Relaxed structures from a DFT study of GaCl3 adsorbed on bare Cu(111)

They can include metastable forms and reference structures, such as a clean host or a free molecule. Learned potentials proposed many of the starting structures, and made any amorphous part.

A slab (Cl3Cu64Ga), relaxed in r2SCAN+rVV10 with the first 32 atoms held:
68
Lattice="10.07 0 0 -5.035 8.7209 0 0 0 27" pbc="T T F"
Cu 0 1.454 5
Cu 2.518 1.454 5
Cu 5.035 1.454 5
Cu 7.553 1.454 5
Cu -1.259 3.634 5
Cu 1.259 3.634 5
Cu 3.776 3.634 5
Cu 6.294 3.634 5
Cu -2.518 5.814 5
Cu 0 5.814 5
Cu 2.518 5.814 5
Cu 5.035 5.814 5
Cu -3.776 7.994 5
Cu -1.259 7.994 5
Cu 1.259 7.994 5
Cu 3.776 7.994 5
Cu 1.259 0.727 7.056
Cu 3.776 0.727 7.056
Cu 6.294 0.727 7.056
Cu 8.811 0.727 7.056
Cu 0 2.907 7.056
Cu 2.518 2.907 7.056
Cu 5.035 2.907 7.056
Cu 7.553 2.907 7.056
Cu -1.259 5.087 7.056
Cu 1.259 5.087 7.056
Cu 3.776 5.087 7.056
Cu 6.294 5.087 7.056
Cu -2.518 7.267 7.056
Cu 0 7.267 7.056
Cu 2.518 7.267 7.056
Cu 5.035 7.267 7.056
Cu 2.507 0.009 9.123
Cu 5.003 0.004 9.139
Cu 7.523 0.02 9.111
Cu 10.03 0.015 9.102
Cu 1.225 2.201 9.088
Cu 3.744 2.199 9.09
Cu 6.276 2.191 9.112
Cu 8.769 2.187 9.104
Cu -0.03 4.369 9.069
Cu 2.477 4.385 9.096
Cu 5 4.379 9.092
Cu 7.525 4.383 9.094
Cu -1.288 6.571 9.117
Cu 1.232 6.573 9.071
Cu 3.729 6.569 9.129
Cu 6.263 6.558 9.097
Cu -0.014 1.494 11.104
Cu 2.47 1.495 11.12
Cu 4.971 1.513 11.103
Cu 1.215 3.642 11.14
Cu -1.299 3.665 11.107
Cu 3.731 3.665 11.13
Cu 6.246 3.674 11.124
Cu -2.567 5.825 11.121
Cu -0.025 5.78 11.062
Cu 4.993 5.828 11.13
Cu -3.814 8.011 11.115
Cu 1.235 8.001 11.14
Cu 7.512 1.522 11.173
Cu 2.454 5.812 11.155
Cu 3.78 8.008 11.175
Cu -1.313 8.027 11.253
Cl 7.633 0.151 13.066
Ga 0.914 6.368 13.157
Cl -0.953 7.772 13.57
Cl 1.631 5.77 15.071

A slab (Cl3Cu64Ga), relaxed in r2SCAN+rVV10 with the first 32 atoms held:
68
Lattice="10.07 0 0 -5.035 8.7209 0 0 0 27" pbc="T T F"
Cu 0 1.454 5
Cu 2.518 1.454 5
Cu 5.035 1.454 5
Cu 7.553 1.454 5
Cu -1.259 3.634 5
Cu 1.259 3.634 5
Cu 3.776 3.634 5
Cu 6.294 3.634 5
Cu -2.518 5.814 5
Cu 0 5.814 5
Cu 2.518 5.814 5
Cu 5.035 5.814 5
Cu -3.776 7.994 5
Cu -1.259 7.994 5
Cu 1.259 7.994 5
Cu 3.776 7.994 5
Cu 1.259 0.727 7.056
Cu 3.776 0.727 7.056
Cu 6.294 0.727 7.056
Cu 8.811 0.727 7.056
Cu 0 2.907 7.056
Cu 2.518 2.907 7.056
Cu 5.035 2.907 7.056
Cu 7.553 2.907 7.056
Cu -1.259 5.087 7.056
Cu 1.259 5.087 7.056
Cu 3.776 5.087 7.056
Cu 6.294 5.087 7.056
Cu -2.518 7.267 7.056
Cu 0 7.267 7.056
Cu 2.518 7.267 7.056
Cu 5.035 7.267 7.056
Cu 2.485 0.028 9.102
Cu 5.005 0.018 9.097
Cu 7.519 0.013 9.094
Cu 10.043 0.034 9.104
Cu 1.227 2.196 9.111
Cu 3.728 2.207 9.128
Cu 6.26 2.201 9.092
Cu 8.793 2.19 9.112
Cu -0.019 4.386 9.14
Cu 2.476 4.367 9.072
Cu 4.994 4.383 9.096
Cu 7.52 4.379 9.09
Cu -1.272 6.545 9.124
Cu 1.218 6.551 9.117
Cu 3.754 6.562 9.068
Cu 6.259 6.559 9.088
Cu 5.003 1.483 11.129
Cu 7.494 1.474 11.124
Cu -1.342 3.659 11.103
Cu 1.241 3.651 11.142
Cu 6.245 3.657 11.13
Cu -2.577 5.834 11.12
Cu 5.006 5.848 11.141
Cu 2.535 5.852 11.06
Cu -3.818 7.986 11.104
Cu -1.292 8.018 11.115
Cu 1.224 8.032 11.121
Cu 3.73 8.014 11.107
Cu 2.508 1.443 11.174
Cu -0.079 1.454 11.172
Cu 3.747 3.689 11.155
Cu -0.055 5.845 11.254
Cl 1.169 2.04 13.064
Ga 2.508 4.748 13.157
Cl 0.36 5.667 13.569
Cl 3.382 4.423 15.072

A slab (Cl3Cu64Ga), relaxed in r2SCAN+rVV10 with the first 32 atoms held:
68
Lattice="10.07 0 0 -5.035 8.7209 0 0 0 27" pbc="T T F"
Cu 0 1.454 5
Cu 2.518 1.454 5
Cu 5.035 1.454 5
Cu 7.553 1.454 5
Cu -1.259 3.634 5
Cu 1.259 3.634 5
Cu 3.776 3.634 5
Cu 6.294 3.634 5
Cu -2.518 5.814 5
Cu 0 5.814 5
Cu 2.518 5.814 5
Cu 5.035 5.814 5
Cu -3.776 7.994 5
Cu -1.259 7.994 5
Cu 1.259 7.994 5
Cu 3.776 7.994 5
Cu 1.259 0.727 7.056
Cu 3.776 0.727 7.056
Cu 6.294 0.727 7.056
Cu 8.811 0.727 7.056
Cu 0 2.907 7.056
Cu 2.518 2.907 7.056
Cu 5.035 2.907 7.056
Cu 7.553 2.907 7.056
Cu -1.259 5.087 7.056
Cu 1.259 5.087 7.056
Cu 3.776 5.087 7.056
Cu 6.294 5.087 7.056
Cu -2.518 7.267 7.056
Cu 0 7.267 7.056
Cu 2.518 7.267 7.056
Cu 5.035 7.267 7.056
Cu 2.487 0.04 9.114
Cu 5.019 0.006 9.117
Cu 7.523 0.007 9.112
Cu 10.022 0.004 9.12
Cu 1.239 2.202 9.11
Cu 3.739 2.202 9.106
Cu 6.265 2.198 9.092
Cu 8.782 2.201 9.086
Cu -0.014 4.367 9.108
Cu 2.484 4.385 9.145
Cu 4.991 4.367 9.12
Cu 7.525 4.383 9.068
Cu -1.29 6.557 9.065
Cu 1.231 6.557 9.108
Cu 3.741 6.557 9.11
Cu 6.271 6.557 9.08
Cu -0.057 1.468 11.098
Cu 5.019 1.474 11.104
Cu 7.513 1.499 11.111
Cu -1.321 3.631 11.116
Cu 6.277 3.657 11.14
Cu -0.07 5.846 11.097
Cu 5.033 5.839 11.101
Cu -2.576 5.852 11.123
Cu -3.809 8.01 11.117
Cu -1.306 8.007 11.13
Cu 2.479 1.433 11.18
Cu 1.168 3.663 11.198
Cu 3.797 3.672 11.178
Cu 2.478 5.824 11.156
Cu 1.185 8.044 11.184
Cu 3.773 8.041 11.186
Cl 2.533 2.941 13.004
Ga -1.349 5.08 13.015
Cl 2.509 7.243 13.012
Cl -1.182 5.072 15.128

A slab (Cl3Cu64Ga), relaxed in r2SCAN+rVV10 with the first 32 atoms held:
68
Lattice="10.07 0 0 -5.035 8.7209 0 0 0 27" pbc="T T F"
Cu 0 1.454 5
Cu 2.518 1.454 5
Cu 5.035 1.454 5
Cu 7.553 1.454 5
Cu -1.259 3.634 5
Cu 1.259 3.634 5
Cu 3.776 3.634 5
Cu 6.294 3.634 5
Cu -2.518 5.814 5
Cu 0 5.814 5
Cu 2.518 5.814 5
Cu 5.035 5.814 5
Cu -3.776 7.994 5
Cu -1.259 7.994 5
Cu 1.259 7.994 5
Cu 3.776 7.994 5
Cu 1.259 0.727 7.056
Cu 3.776 0.727 7.056
Cu 6.294 0.727 7.056
Cu 8.811 0.727 7.056
Cu 0 2.907 7.056
Cu 2.518 2.907 7.056
Cu 5.035 2.907 7.056
Cu 7.553 2.907 7.056
Cu -1.259 5.087 7.056
Cu 1.259 5.087 7.056
Cu 3.776 5.087 7.056
Cu 6.294 5.087 7.056
Cu -2.518 7.267 7.056
Cu 0 7.267 7.056
Cu 2.518 7.267 7.056
Cu 5.035 7.267 7.056
Cu 2.488 0.008 9.068
Cu 4.995 0.024 9.095
Cu 7.518 0.019 9.092
Cu 10.043 0.022 9.094
Cu 1.23 2.211 9.117
Cu 3.75 2.213 9.072
Cu 6.247 2.209 9.128
Cu 8.781 2.198 9.097
Cu -0.01 4.37 9.124
Cu 2.486 4.364 9.139
Cu 5.006 4.38 9.111
Cu 7.513 4.375 9.102
Cu 6.251 6.547 9.104
Cu -1.292 6.561 9.088
Cu 1.227 6.56 9.09
Cu 3.759 6.552 9.112
Cu 2.494 1.419 11.061
Cu -0.05 1.464 11.121
Cu 7.511 1.467 11.13
Cu 3.753 3.641 11.142
Cu -1.295 3.651 11.115
Cu -2.531 5.855 11.104
Cu -0.047 5.855 11.12
Cu 2.454 5.873 11.103
Cu -3.816 8.025 11.106
Cu -1.302 8.003 11.141
Cu 1.215 8.025 11.13
Cu 3.729 8.034 11.124
Cu 4.973 1.451 11.154
Cu 6.299 3.648 11.175
Cu 4.996 5.882 11.173
Cu 1.206 3.665 11.254
Cl 5.116 4.511 13.066
Ga 3.444 1.993 13.156
Cl 1.573 3.393 13.568
Cl 4.166 1.401 15.071

A slab (Cl3Cu64Ga), relaxed in r2SCAN+rVV10 with the first 32 atoms held:
68
Lattice="10.07 0 0 -5.035 8.7209 0 0 0 27" pbc="T T F"
Cu 0 1.454 5
Cu 2.518 1.454 5
Cu 5.035 1.454 5
Cu 7.553 1.454 5
Cu -1.259 3.634 5
Cu 1.259 3.634 5
Cu 3.776 3.634 5
Cu 6.294 3.634 5
Cu -2.518 5.814 5
Cu 0 5.814 5
Cu 2.518 5.814 5
Cu 5.035 5.814 5
Cu -3.776 7.994 5
Cu -1.259 7.994 5
Cu 1.259 7.994 5
Cu 3.776 7.994 5
Cu 1.259 0.727 7.056
Cu 3.776 0.727 7.056
Cu 6.294 0.727 7.056
Cu 8.811 0.727 7.056
Cu 0 2.907 7.056
Cu 2.518 2.907 7.056
Cu 5.035 2.907 7.056
Cu 7.553 2.907 7.056
Cu -1.259 5.087 7.056
Cu 1.259 5.087 7.056
Cu 3.776 5.087 7.056
Cu 6.294 5.087 7.056
Cu -2.518 7.267 7.056
Cu 0 7.267 7.056
Cu 2.518 7.267 7.056
Cu 5.035 7.267 7.056
Cu -0.025 4.373 9.042
Cu 2.491 0.005 9.129
Cu 5.004 0.016 9.111
Cu 7.51 0.011 9.104
Cu 10.052 0.01 9.106
Cu 1.222 2.203 9.093
Cu 3.76 2.19 9.104
Cu 6.253 2.19 9.105
Cu 8.783 2.197 9.078
Cu 2.48 4.38 9.088
Cu 5.008 4.397 9.116
Cu 7.527 4.394 9.105
Cu -1.297 6.56 9.132
Cu 1.227 6.567 9.104
Cu 3.763 6.552 9.114
Cu 6.268 6.558 9.127
Cu -0.046 1.492 11.134
Cu 2.46 1.504 11.108
Cu 7.535 1.486 11.108
Cu -1.309 3.626 11.105
Cu 1.244 3.647 11.129
Cu 6.254 3.637 11.102
Cu 3.731 3.66 11.118
Cu -0.016 5.812 11.1
Cu 2.479 5.827 11.131
Cu 3.721 8.032 11.108
Cu 4.999 1.512 11.181
Cu -2.534 5.8 11.198
Cu 4.969 5.819 11.19
Cu -1.301 8.008 11.162
Cu 1.253 8.005 11.176
Cu -3.829 8.061 11.179
Cl 4.95 0.029 13.018
Ga -0.058 4.324 13.015
Cl 6.248 6.616 13.025
Cl -0.166 4.446 15.126

A slab (Cl3Cu64Ga), relaxed in r2SCAN+rVV10 with the first 32 atoms held:
68
Lattice="10.07 0 0 -5.035 8.7209 0 0 0 27" pbc="T T F"
Cu 0 1.454 5
Cu 2.518 1.454 5
Cu 5.035 1.454 5
Cu 7.553 1.454 5
Cu -1.259 3.634 5
Cu 1.259 3.634 5
Cu 3.776 3.634 5
Cu 6.294 3.634 5
Cu -2.518 5.814 5
Cu 0 5.814 5
Cu 2.518 5.814 5
Cu 5.035 5.814 5
Cu -3.776 7.994 5
Cu -1.259 7.994 5
Cu 1.259 7.994 5
Cu 3.776 7.994 5
Cu 1.259 0.727 7.056
Cu 3.776 0.727 7.056
Cu 6.294 0.727 7.056
Cu 8.811 0.727 7.056
Cu 0 2.907 7.056
Cu 2.518 2.907 7.056
Cu 5.035 2.907 7.056
Cu 7.553 2.907 7.056
Cu -1.259 5.087 7.056
Cu 1.259 5.087 7.056
Cu 3.776 5.087 7.056
Cu 6.294 5.087 7.056
Cu -2.518 7.267 7.056
Cu 0 7.267 7.056
Cu 2.518 7.267 7.056
Cu 5.035 7.267 7.056
Cu 1.23 6.559 9.042
Cu 2.486 0.032 9.115
Cu 5.012 0.01 9.086
Cu 7.518 0.011 9.089
Cu 10.037 0.032 9.106
Cu 1.227 2.199 9.124
Cu 3.73 2.19 9.113
Cu 6.266 2.214 9.105
Cu 8.791 2.204 9.125
Cu -0.028 4.37 9.132
Cu 2.47 4.373 9.104
Cu 5.017 4.372 9.105
Cu 7.524 4.377 9.112
Cu -1.296 6.55 9.107
Cu 3.742 6.561 9.081
Cu 6.276 6.551 9.107
Cu 7.501 1.448 11.106
Cu 4.997 1.468 11.116
Cu 3.754 3.667 11.106
Cu 2.504 5.84 11.107
Cu -0.031 5.861 11.102
Cu 4.975 5.852 11.11
Cu -3.823 7.997 11.103
Cu -1.284 8.022 11.133
Cu 1.22 8.045 11.124
Cu 3.724 8.008 11.129
Cu -0.065 1.44 11.179
Cu 2.508 1.458 11.184
Cu -1.298 3.649 11.153
Cu 6.223 3.635 11.181
Cu 1.241 3.697 11.201
Cu -2.555 5.872 11.186
Cl 1.193 2.177 13.018
Cl 7.512 4.362 13.018
Ga 1.253 6.577 13.013
Cl 1.248 6.522 15.13

A slab (Cl3Cu64Ga), relaxed in r2SCAN+rVV10 with the first 32 atoms held:
68
Lattice="10.07 0 0 -5.035 8.7209 0 0 0 27" pbc="T T F"
Cu 0 1.454 5
Cu 2.518 1.454 5
Cu 5.035 1.454 5
Cu 7.553 1.454 5
Cu -1.259 3.634 5
Cu 1.259 3.634 5
Cu 3.776 3.634 5
Cu 6.294 3.634 5
Cu -2.518 5.814 5
Cu 0 5.814 5
Cu 2.518 5.814 5
Cu 5.035 5.814 5
Cu -3.776 7.994 5
Cu -1.259 7.994 5
Cu 1.259 7.994 5
Cu 3.776 7.994 5
Cu 1.259 0.727 7.056
Cu 3.776 0.727 7.056
Cu 6.294 0.727 7.056
Cu 8.811 0.727 7.056
Cu 0 2.907 7.056
Cu 2.518 2.907 7.056
Cu 5.035 2.907 7.056
Cu 7.553 2.907 7.056
Cu -1.259 5.087 7.056
Cu 1.259 5.087 7.056
Cu 3.776 5.087 7.056
Cu 6.294 5.087 7.056
Cu -2.518 7.267 7.056
Cu 0 7.267 7.056
Cu 2.518 7.267 7.056
Cu 5.035 7.267 7.056
Cu 10.042 0.016 9.042
Cu 2.479 0.02 9.076
Cu 5.003 0.018 9.085
Cu 7.53 0.016 9.086
Cu 1.224 2.21 9.124
Cu 3.743 2.211 9.109
Cu 6.262 2.213 9.114
Cu 8.789 2.189 9.095
Cu -0.018 4.384 9.106
Cu 2.494 4.375 9.13
Cu 5.002 4.383 9.118
Cu 7.51 4.375 9.108
Cu -1.273 6.549 9.109
Cu 3.743 6.545 9.14
Cu 1.233 6.55 9.105
Cu 6.242 6.556 9.103
Cu 4.993 1.443 11.109
Cu -0.046 1.486 11.124
Cu 2.476 1.453 11.128
Cu 7.52 1.47 11.143
Cu -1.31 3.641 11.099
Cu -2.547 5.854 11.104
Cu -3.79 8.02 11.104
Cu -1.303 8.029 11.122
Cu 3.717 8.035 11.11
Cu 1.214 8.051 11.102
Cu 1.212 3.614 11.183
Cu 3.738 3.61 11.157
Cu 6.288 3.637 11.178
Cu -0.084 5.865 11.172
Cu 2.485 5.88 11.165
Cu 5.016 5.879 11.211
Cl 4.983 4.331 13.013
Cl 1.211 5.122 12.992
Ga 5.008 8.707 13.01
Cl 5.031 8.68 15.129

A slab (Cl3Cu64Ga), relaxed in rev-vdW-DF2 with the first 32 atoms held:
68
Lattice="10.204 0 0 -5.102 8.8369 0 0 0 27.3591" pbc="T T F"
Cu 0 1.473 5.066
Cu 2.551 1.473 5.066
Cu 5.102 1.473 5.066
Cu 7.653 1.473 5.066
Cu -1.276 3.682 5.066
Cu 1.276 3.682 5.066
Cu 3.826 3.682 5.066
Cu 6.378 3.682 5.066
Cu -2.551 5.891 5.066
Cu 0 5.891 5.066
Cu 2.551 5.891 5.066
Cu 5.102 5.891 5.066
Cu -3.826 8.1 5.066
Cu -1.276 8.1 5.066
Cu 1.276 8.1 5.066
Cu 3.826 8.1 5.066
Cu 1.276 0.737 7.15
Cu 3.826 0.737 7.15
Cu 6.378 0.737 7.15
Cu 8.928 0.737 7.15
Cu 0 2.946 7.15
Cu 2.551 2.946 7.15
Cu 5.102 2.946 7.15
Cu 7.653 2.946 7.15
Cu -1.276 5.155 7.15
Cu 1.276 5.155 7.15
Cu 3.826 5.155 7.15
Cu 6.378 5.155 7.15
Cu -2.551 7.364 7.15
Cu 0 7.364 7.15
Cu 2.552 7.364 7.15
Cu 5.102 7.364 7.15
Cu 2.523 0.04 9.231
Cu 5.09 0.004 9.234
Cu 7.626 0.004 9.231
Cu 10.157 0.002 9.237
Cu 1.259 2.23 9.228
Cu 3.79 2.229 9.225
Cu 6.351 2.224 9.208
Cu 8.902 2.229 9.205
Cu -0.011 4.422 9.227
Cu 5.058 4.422 9.236
Cu 7.629 4.439 9.188
Cu -1.304 6.643 9.184
Cu 1.251 6.643 9.226
Cu 3.793 6.643 9.228
Cu 6.359 6.642 9.198
Cu 2.521 4.442 9.264
Cu -0.054 1.484 11.244
Cu -0.064 5.923 11.241
Cu 5.105 5.913 11.245
Cu 2.516 1.446 11.324
Cu 5.09 1.49 11.25
Cu 7.617 1.516 11.256
Cu -1.335 3.676 11.265
Cu 1.186 3.71 11.338
Cu 3.854 3.719 11.323
Cu 6.362 3.701 11.283
Cu -2.607 5.927 11.271
Cu 2.516 5.896 11.297
Cu -3.856 8.113 11.265
Cu -1.318 8.113 11.274
Cu 3.83 8.147 11.331
Cu 1.202 8.15 11.329
Cl 2.564 2.98 13.16
Ga -1.353 5.151 13.2
Cl 2.542 7.334 13.168
Cl -1.2 5.144 15.342

A slab (Cl3Cu64Ga), relaxed in vdW-DF2 with the first 32 atoms held:
68
Lattice="10.6168 0 0 -5.3084 9.1944 0 0 0 28.4661" pbc="T T F"
Cu 0 1.533 5.271
Cu 2.655 1.533 5.271
Cu 5.308 1.533 5.271
Cu 7.963 1.533 5.271
Cu -1.327 3.831 5.271
Cu 1.327 3.831 5.271
Cu 3.981 3.831 5.271
Cu 6.636 3.831 5.271
Cu -2.655 6.13 5.271
Cu 0 6.13 5.271
Cu 2.655 6.13 5.271
Cu 5.308 6.13 5.271
Cu -3.981 8.428 5.271
Cu -1.327 8.428 5.271
Cu 1.327 8.428 5.271
Cu 3.981 8.428 5.271
Cu 1.327 0.766 7.439
Cu 3.981 0.766 7.439
Cu 6.636 0.766 7.439
Cu 9.289 0.766 7.439
Cu 0 3.065 7.439
Cu 2.655 3.065 7.439
Cu 5.308 3.065 7.439
Cu 7.963 3.065 7.439
Cu -1.327 5.363 7.439
Cu 1.327 5.363 7.439
Cu 3.981 5.363 7.439
Cu 6.636 5.363 7.439
Cu -2.655 7.662 7.439
Cu 0 7.662 7.439
Cu 2.655 7.662 7.439
Cu 5.308 7.662 7.439
Cu -1.349 6.904 9.55
Cu 2.634 0.046 9.596
Cu 1.323 2.315 9.601
Cu 3.947 2.316 9.602
Cu 6.617 2.306 9.565
Cu 9.271 2.32 9.57
Cu -2.665 4.617 9.561
Cu -0.002 4.592 9.598
Cu 2.633 4.618 9.646
Cu 5.264 4.589 9.601
Cu -3.984 6.904 9.562
Cu 1.312 6.906 9.601
Cu 3.954 6.909 9.604
Cu 0.002 9.191 9.597
Cu 2.636 9.188 9.609
Cu 5.264 9.184 9.605
Cu -0.05 1.532 11.687
Cu 5.318 1.542 11.694
Cu 7.937 1.573 11.703
Cu -1.385 3.804 11.74
Cu 6.634 3.834 11.722
Cu 2.635 6.11 11.741
Cu 5.343 6.14 11.684
Cu -2.702 6.165 11.748
Cu -0.056 6.165 11.686
Cu -3.995 8.428 11.719
Cu -1.359 8.44 11.716
Cu 2.627 1.462 11.785
Cu 1.219 3.861 11.781
Cu 4.061 3.876 11.791
Cu 1.239 8.489 11.792
Cu 4.024 8.483 11.797
Cl 2.669 3.096 13.669
Cl 2.655 7.604 13.687
Ga -1.353 5.357 13.757
Cl -1.181 5.396 15.953
